Relaxed surfaces of SrCa3GeSi (Pmn21)

Miller indices refer to the conventional cell with roughly a = 4.9 Å, b = 7.9 Å, c = 9.1 Å. A slab's termination, or an adsorbate's site, needn't be the most stable one. Unless it was free, the lattice is the bulk crystal's, which may come from another functional.

A (120) slab with O added as an adsorbate (18 Ca, 6 Ge, 1 O, 6 Si and 6 Sr atoms, net moment 2 μB), relaxed in r2SCAN with the first 20 atoms held:
37
Lattice="9.0558 0 0 0 12.5511 0 0 0 23.2505" pbc="T T F"
Sr 1.573 8.816 6.631
Ge 3.445 5.682 6.812
Si 1.055 11.979 6.751
Ca 2.877 2.579 6.917
Ca 0.644 5.353 7.138
Ca 3.901 11.651 7.122
Ca 8.283 1.583 7.252
Ca 5.27 7.913 7.258
Sr 6.006 4.535 8.089
Ca 7.703 10.815 8.143
Ge 8.075 7.622 8.199
Si 5.482 1.321 8.267
Si 0.795 3.259 9.308
Ge 3.706 9.551 9.332
Sr 1.671 0.033 9.8
Ca 2.932 6.313 9.788
Ca 0.791 9.01 10.243
Ca 3.816 2.751 10.284
Ca 8.344 5.58 10.467
Ca 5.319 11.873 10.508
Ca 7.467 1.942 10.95
Sr 6.26 8.407 11.001
Ge 8.12 11.322 11.293
Si 5.401 5.085 11.462
Si 0.999 6.929 12.444
Ge 3.659 0.823 12.552
Sr 1.492 3.746 12.628
Ca 3.111 10.306 13.213
Ca 3.817 6.829 13.337
Ca 0.907 0.208 13.624
Ca 5.157 3.052 13.687
Ca 7.482 5.881 13.826
Ca 8.864 9.359 13.798
Ge 7.971 2.657 13.995
Sr 6.301 12.143 14.016
Si 5.822 8.905 14.119
O 1.311 10.772 14.243

A (120) slab with O added as an adsorbate (18 Ca, 6 Ge, 1 O, 6 Si and 6 Sr atoms, net moment 2 μB), relaxed in r2SCAN with the first 20 atoms held:
37
Lattice="9.0558 0 0 0 12.5511 0 0 0 23.2505" pbc="T T F"
Sr 1.573 8.816 6.631
Ge 3.445 5.682 6.812
Si 1.055 11.979 6.751
Ca 2.877 2.579 6.917
Ca 0.644 5.353 7.138
Ca 3.901 11.651 7.122
Ca 8.283 1.583 7.252
Ca 5.27 7.913 7.258
Sr 6.006 4.535 8.089
Ca 7.703 10.815 8.143
Ge 8.075 7.622 8.199
Si 5.482 1.321 8.267
Si 0.795 3.259 9.308
Ge 3.706 9.551 9.332
Sr 1.671 0.033 9.8
Ca 2.932 6.313 9.788
Ca 0.791 9.01 10.243
Ca 3.816 2.751 10.284
Ca 8.344 5.58 10.467
Ca 5.319 11.873 10.508
Ca 7.375 2.151 10.969
Sr 6.192 8.229 10.958
Si 5.526 4.991 11.332
Ge 8.16 11.313 11.458
Ge 3.498 0.618 12.535
Si 0.93 7.106 12.47
Ca 3.148 10.002 12.57
Sr 1.508 3.956 13.074
Ca 0.668 0.498 13.354
Ca 3.671 6.513 13.676
Ca 8.505 9.27 13.687
Ca 7.318 5.806 13.781
Ca 4.792 3.107 13.857
Ge 7.753 2.7 14.002
Si 5.641 8.883 14.038
Sr 6.058 12.163 14.089
O 3.333 4.542 14.328

A (120) slab with O added as an adsorbate (18 Ca, 6 Ge, 1 O, 6 Si and 6 Sr atoms), relaxed in r2SCAN with the first 20 atoms held:
37
Lattice="9.0558 0 0 0 12.5511 0 0 0 23.2505" pbc="T T F"
Sr 1.573 8.816 6.631
Ge 3.445 5.682 6.812
Si 1.055 11.979 6.751
Ca 2.877 2.579 6.917
Ca 0.644 5.353 7.138
Ca 3.901 11.651 7.122
Ca 8.283 1.583 7.252
Ca 5.27 7.913 7.258
Sr 6.006 4.535 8.089
Ca 7.703 10.815 8.143
Ge 8.075 7.622 8.199
Si 5.482 1.321 8.267
Si 0.795 3.259 9.308
Ge 3.706 9.551 9.332
Sr 1.671 0.033 9.8
Ca 2.932 6.313 9.788
Ca 0.791 9.01 10.243
Ca 3.816 2.751 10.284
Ca 8.344 5.58 10.467
Ca 5.319 11.873 10.508
Ca 7.416 1.926 10.692
Sr 6.281 8.401 10.952
Ge 8.144 11.346 11.106
Si 5.61 4.801 11.641
Sr 1.354 3.854 12.546
Si 1.057 7.128 12.502
Ge 3.308 0.647 12.614
Ca 3.159 9.953 12.62
Ge 7.453 3.474 13.186
Ca 0.26 0.387 13.474
Ca 3.775 6.632 13.568
Ca 4.806 2.802 13.818
Ca 8.492 9.65 13.75
Ca 7.407 6.284 13.906
Si 5.593 8.753 13.972
Sr 6.012 11.784 14.448
O 8.278 11.571 14.657

A (120) slab with O added as an adsorbate (18 Ca, 6 Ge, 1 O, 6 Si and 6 Sr atoms), relaxed in r2SCAN with the first 20 atoms held:
37
Lattice="9.0558 0 0 0 12.5511 0 0 0 23.2505" pbc="T T F"
Sr 1.573 8.816 6.631
Ge 3.445 5.682 6.812
Si 1.055 11.979 6.751
Ca 2.877 2.579 6.917
Ca 0.644 5.353 7.138
Ca 3.901 11.651 7.122
Ca 8.283 1.583 7.252
Ca 5.27 7.913 7.258
Sr 6.006 4.535 8.089
Ca 7.703 10.815 8.143
Ge 8.075 7.622 8.199
Si 5.482 1.321 8.267
Si 0.795 3.259 9.308
Ge 3.706 9.551 9.332
Sr 1.671 0.033 9.8
Ca 2.932 6.313 9.788
Ca 0.791 9.01 10.243
Ca 3.816 2.751 10.284
Ca 8.344 5.58 10.467
Ca 5.319 11.873 10.508
Ca 7.483 2.028 10.947
Sr 6.177 8.331 11.012
Si 5.326 5.1 11.4
Ge 8.278 11.309 11.451
Si 1.026 7.042 12.503
Ca 2.988 10.161 12.528
Ge 3.545 0.761 12.556
Sr 1.512 3.858 12.705
Ca 3.948 6.911 13.427
Ca 0.761 0.45 13.513
Ca 5.167 3.043 13.585
O 6.334 7.79 13.63
Ca 8.241 9.144 13.634
Ca 7.42 5.777 13.714
Ge 7.969 2.673 13.915
Si 5.393 9.288 13.993
Sr 6.186 12.261 14.065

A (120) slab with S added as an adsorbate (18 Ca, 6 Ge, 1 S, 6 Si and 6 Sr atoms), relaxed in r2SCAN with the first 20 atoms held:
37
Lattice="9.0558 0 0 0 12.5511 0 0 0 23.2505" pbc="T T F"
Sr 1.573 8.816 6.631
Ge 3.445 5.682 6.812
Si 1.055 11.979 6.751
Ca 2.877 2.579 6.917
Ca 0.644 5.353 7.138
Ca 3.901 11.651 7.122
Ca 8.283 1.583 7.252
Ca 5.27 7.913 7.258
Sr 6.006 4.535 8.089
Ca 7.703 10.815 8.143
Ge 8.075 7.622 8.199
Si 5.482 1.321 8.267
Si 0.795 3.259 9.308
Ge 3.706 9.551 9.332
Sr 1.671 0.033 9.8
Ca 2.932 6.313 9.788
Ca 0.791 9.01 10.243
Ca 3.816 2.751 10.284
Ca 8.344 5.58 10.467
Ca 5.319 11.873 10.508
Ca 7.423 1.968 10.908
Sr 6.239 8.426 10.972
Ge 8.153 11.354 11.279
Si 5.338 5.125 11.496
Si 0.905 6.988 12.449
Ge 3.694 0.83 12.582
Sr 1.547 3.936 12.609
Ca 3.725 7.027 13.26
Ca 0.845 0.563 13.369
Ca 5.129 3.053 13.709
Ca 8.685 9.342 13.698
Ca 7.401 5.933 13.817
Ca 3.134 10.64 13.812
Ge 7.964 2.869 13.856
Si 5.712 9.035 14.091
Sr 6.668 12.163 14.19
S 0.769 11.2 15.155

A (120) slab with S added as an adsorbate (18 Ca, 6 Ge, 1 S, 6 Si and 6 Sr atoms, net moment 2 μB), relaxed in r2SCAN with the first 20 atoms held:
37
Lattice="9.0558 0 0 0 12.5511 0 0 0 23.2505" pbc="T T F"
Sr 1.573 8.816 6.631
Ge 3.445 5.682 6.812
Si 1.055 11.979 6.751
Ca 2.877 2.579 6.917
Ca 0.644 5.353 7.138
Ca 3.901 11.651 7.122
Ca 8.283 1.583 7.252
Ca 5.27 7.913 7.258
Sr 6.006 4.535 8.089
Ca 7.703 10.815 8.143
Ge 8.075 7.622 8.199
Si 5.482 1.321 8.267
Si 0.795 3.259 9.308
Ge 3.706 9.551 9.332
Sr 1.671 0.033 9.8
Ca 2.932 6.313 9.788
Ca 0.791 9.01 10.243
Ca 3.816 2.751 10.284
Ca 8.344 5.58 10.467
Ca 5.319 11.873 10.508
Ca 7.43 2.143 10.935
Sr 6.25 8.27 10.918
Si 5.467 5.035 11.285
Ge 8.203 11.324 11.476
Si 0.968 7.108 12.444
Ge 3.566 0.65 12.528
Ca 3.121 10.162 12.549
Ca 0.749 0.606 13.288
Ca 3.753 6.851 13.357
Ca 4.976 3.012 13.652
Sr 1.549 4.238 13.67
Ca 8.526 9.206 13.693
Si 5.645 9.058 13.935
Ge 7.875 2.744 13.958
Ca 6.813 5.731 14.066
Sr 6.153 12.187 14.092
S 4.112 4.981 15.152

A (120) slab with S added as an adsorbate (18 Ca, 6 Ge, 1 S, 6 Si and 6 Sr atoms), relaxed in r2SCAN with the first 20 atoms held:
37
Lattice="9.0558 0 0 0 12.5511 0 0 0 23.2505" pbc="T T F"
Sr 1.573 8.816 6.631
Ge 3.445 5.682 6.812
Si 1.055 11.979 6.751
Ca 2.877 2.579 6.917
Ca 0.644 5.353 7.138
Ca 3.901 11.651 7.122
Ca 8.283 1.583 7.252
Ca 5.27 7.913 7.258
Sr 6.006 4.535 8.089
Ca 7.703 10.815 8.143
Ge 8.075 7.622 8.199
Si 5.482 1.321 8.267
Si 0.795 3.259 9.308
Ge 3.706 9.551 9.332
Sr 1.671 0.033 9.8
Ca 2.932 6.313 9.788
Ca 0.791 9.01 10.243
Ca 3.816 2.751 10.284
Ca 8.344 5.58 10.467
Ca 5.319 11.873 10.508
Ca 7.417 1.927 10.676
Sr 6.256 8.385 10.933
Ge 8.161 11.357 11.17
Si 5.574 4.841 11.601
Sr 1.367 3.902 12.544
Si 1.033 7.154 12.505
Ge 3.34 0.659 12.606
Ca 3.104 9.95 12.613
Ge 7.469 3.571 13.081
Ca 0.329 0.471 13.434
Ca 3.745 6.641 13.568
Ca 8.455 9.6 13.725
Ca 4.879 2.798 13.795
Ca 7.385 6.303 13.912
Si 5.556 8.75 13.925
Sr 5.781 11.704 14.617
S 8.477 11.646 15.427

A (120) slab with S added as an adsorbate (18 Ca, 6 Ge, 1 S, 6 Si and 6 Sr atoms), relaxed in r2SCAN with the first 20 atoms held:
37
Lattice="9.0558 0 0 0 12.5511 0 0 0 23.2505" pbc="T T F"
Sr 1.573 8.816 6.631
Ge 3.445 5.682 6.812
Si 1.055 11.979 6.751
Ca 2.877 2.579 6.917
Ca 0.644 5.353 7.138
Ca 3.901 11.651 7.122
Ca 8.283 1.583 7.252
Ca 5.27 7.913 7.258
Sr 6.006 4.535 8.089
Ca 7.703 10.815 8.143
Ge 8.075 7.622 8.199
Si 5.482 1.321 8.267
Si 0.795 3.259 9.308
Ge 3.706 9.551 9.332
Sr 1.671 0.033 9.8
Ca 2.932 6.313 9.788
Ca 0.791 9.01 10.243
Ca 3.816 2.751 10.284
Ca 8.344 5.58 10.467
Ca 5.319 11.873 10.508
Ca 7.486 2.007 10.962
Sr 6.155 8.309 10.973
Si 5.342 5.109 11.44
Ge 8.266 11.265 11.488
Ge 3.563 0.753 12.529
Si 0.99 7 12.493
Ca 2.969 10.107 12.545
Sr 1.53 3.743 12.629
Ca 0.793 0.358 13.532
Ca 5.186 3.048 13.597
Ca 3.864 6.841 13.555
Ca 8.21 9.089 13.735
Ge 7.995 2.529 13.938
Ca 7.655 5.493 13.888
Si 5.239 9.365 14.095
Sr 6.16 12.283 14.099
S 6.22 7.502 14.917

A (120) slab (18 Ca, 6 Ge, 6 Si and 6 Sr atoms), relaxed in r2SCAN with the first 20 atoms held:
36
Lattice="9.0558 0 0 0 12.5511 0 0 0 23.2505" pbc="T T F"
Sr 1.573 8.816 6.631
Ge 3.445 5.682 6.812
Si 1.055 11.979 6.751
Ca 2.877 2.579 6.917
Ca 0.644 5.353 7.138
Ca 3.901 11.651 7.122
Ca 8.283 1.583 7.252
Ca 5.27 7.913 7.258
Sr 6.006 4.535 8.089
Ca 7.703 10.815 8.143
Ge 8.075 7.622 8.199
Si 5.482 1.321 8.267
Si 0.795 3.259 9.308
Ge 3.706 9.551 9.332
Sr 1.671 0.033 9.8
Ca 2.932 6.313 9.788
Ca 0.791 9.01 10.243
Ca 3.816 2.751 10.284
Ca 8.344 5.58 10.467
Ca 5.319 11.873 10.508
Sr 6.203 8.297 10.95
Ca 7.46 2.019 10.965
Si 5.325 5.07 11.445
Ge 8.236 11.33 11.423
Ge 3.546 0.71 12.548
Si 0.954 7.007 12.48
Ca 3.175 10.057 12.583
Sr 1.48 3.792 12.663
Ca 0.739 0.417 13.494
Ca 3.753 6.745 13.502
Ca 5.175 2.972 13.613
Ca 8.426 9.226 13.63
Ca 7.406 5.75 13.834
Ge 7.979 2.654 13.942
Si 5.577 8.902 13.997
Sr 6.085 12.053 14.119
